Relaxed structures: Fm-3m Ag(100) on P-3m1 Pr2O2Se(01-11)

8 cells of Ag(100) on 2 of Pr2O2Se(01-11), with [001] along [2-1-10]; the film is strained by −1.3% and −3.3% in the plane and +3.2% along its normal. The learned potential PET-MAD placed the film on the substrate, for up to three pairs of terminations. DFT then relaxed up to 6 Å on each side of the interface, with the rest of the substrate held and the rest of the film rigid, and the same atoms of each slab alone.

The interface (Ag48O24Pr24Se12), relaxed in r2SCAN+rVV10:
108
Lattice="4.0284 0 0 0 15.7889 0 0 0 43.2" pbc="T T F"
O 4.025 3.285 6.635
O 2.011 11.179 6.635
Se 2.012 7.686 7.143
Se 4.026 15.581 7.143
Pr 2.009 2.217 7.189
Pr 4.023 10.111 7.189
Pr 4.026 5.369 7.577
Pr 2.012 13.263 7.577
O 2.014 4.346 8.361
O 0 12.241 8.361
O 2.012 1.701 9.549
O 4.027 9.596 9.549
Pr 4.025 0.624 10.317
Pr 2.011 8.518 10.317
Se 4.026 6.187 10.497
Se 2.012 14.082 10.497
Pr 2.013 3.835 10.675
Pr 4.027 11.729 10.675
O 0 2.76 11.434
O 2.014 10.654 11.434
O 0 0.138 12.735
O 2.014 8.032 12.735
Pr 0 6.967 13.507
Pr 2.014 14.862 13.507
Se 2.014 4.625 13.649
Se 0 12.52 13.649
Pr 0 2.283 13.792
Pr 2.014 10.177 13.792
O 2.014 1.218 14.563
O 0 9.112 14.563
O 0 6.491 15.864
O 2.014 14.385 15.864
Pr 2.014 5.426 16.636
Pr 0 13.32 16.636
Se 0 3.083 16.779
Se 2.014 10.978 16.779
Pr 2.014 0.741 16.921
Pr 0 8.636 16.921
O 2.014 7.571 17.693
O 0 15.465 17.693
O 2.014 4.957 18.998
O 0 12.851 18.99
Pr 2.014 11.78 19.74
Pr 0 3.88 19.759
Se 2.014 1.538 19.939
Se 0 9.424 19.905
Pr 2.014 7.101 20.064
Pr 0 14.989 20.076
O 4.028 6.049 20.82
O 2.014 13.93 20.815
O 2.014 11.244 22.029
O 4.027 3.365 22.073
Pr 4.028 10.232 22.835
Pr 2.013 2.373 22.901
Pr 4.027 5.534 23.142
Pr 2.014 13.384 23.145
Se 4.027 0.007 23.194
Se 2.014 7.936 23.255
O 2.013 4.545 23.72
O 4.028 12.352 23.707
Ag 1.99 9.396 25.865
Ag 4.003 15.272 25.932
Ag 1.99 5.36 25.999
Ag 4.004 7.393 25.985
Ag 4.003 11.396 25.977
Ag 1.988 1.435 26.083
Ag 4.003 3.352 26.061
Ag 1.988 13.346 26.27
Ag 1.989 7.39 28.048
Ag 4.004 9.358 28.013
Ag 4.002 1.442 28.147
Ag 1.989 3.437 28.131
Ag 4.004 5.423 28.051
Ag 1.989 11.273 28.093
Ag 4.002 13.31 28.187
Ag 1.988 15.307 28.166
Ag 1.988 1.478 30.241
Ag 4.003 3.463 30.211
Ag 1.989 5.427 30.198
Ag 4.003 7.39 30.183
Ag 1.989 9.329 30.19
Ag 4.003 11.295 30.204
Ag 1.988 13.274 30.236
Ag 4.003 15.277 30.251
Ag 4.003 1.459 32.336
Ag 1.988 3.433 32.336
Ag 4.003 5.406 32.336
Ag 1.988 7.38 32.336
Ag 4.003 9.354 32.336
Ag 1.988 11.327 32.336
Ag 4.003 13.301 32.336
Ag 1.988 15.274 32.336
Ag 1.984 1.454 34.448
Ag 3.998 3.428 34.448
Ag 1.984 5.401 34.448
Ag 3.998 7.375 34.448
Ag 1.984 9.349 34.448
Ag 3.998 11.322 34.448
Ag 1.984 13.296 34.448
Ag 3.998 15.269 34.448
Ag 3.998 1.455 36.526
Ag 1.984 3.428 36.526
Ag 3.998 5.402 36.526
Ag 1.984 7.376 36.526
Ag 3.998 9.349 36.526
Ag 1.984 11.323 36.526
Ag 3.998 13.296 36.526
Ag 1.984 15.27 36.526

The strained slab of Fm-3m Ag(100) alone (Ag48), relaxed in r2SCAN+rVV10:
48
Lattice="4.0284 0 0 0 15.7889 0 0 0 24" pbc="T T F"
Ag 1.986 1.454 6.782
Ag 4 3.427 6.782
Ag 1.986 5.401 6.782
Ag 4 7.375 6.782
Ag 1.986 9.348 6.782
Ag 4 11.322 6.782
Ag 1.986 13.296 6.782
Ag 4 15.269 6.782
Ag 4 1.454 8.84
Ag 1.986 3.427 8.84
Ag 4 5.401 8.84
Ag 1.986 7.375 8.84
Ag 4 9.348 8.84
Ag 1.986 11.322 8.84
Ag 4 13.296 8.84
Ag 1.986 15.269 8.84
Ag 1.987 1.454 10.937
Ag 4.002 3.428 10.937
Ag 1.987 5.401 10.937
Ag 4.002 7.375 10.937
Ag 1.987 9.349 10.937
Ag 4.002 11.322 10.937
Ag 1.987 13.296 10.937
Ag 4.002 15.269 10.937
Ag 4.003 1.455 13.053
Ag 1.988 3.428 13.053
Ag 4.003 5.402 13.053
Ag 1.988 7.375 13.053
Ag 4.003 9.349 13.053
Ag 1.988 11.323 13.053
Ag 4.003 13.296 13.053
Ag 1.988 15.27 13.053
Ag 1.984 1.45 15.165
Ag 3.998 3.423 15.165
Ag 1.984 5.397 15.165
Ag 3.998 7.371 15.165
Ag 1.984 9.344 15.165
Ag 3.998 11.318 15.165
Ag 1.984 13.291 15.165
Ag 3.998 15.265 15.165
Ag 3.998 1.45 17.243
Ag 1.984 3.424 17.243
Ag 3.998 5.398 17.243
Ag 1.984 7.371 17.243
Ag 3.998 9.345 17.243
Ag 1.984 11.318 17.243
Ag 3.998 13.292 17.243
Ag 1.984 15.266 17.243
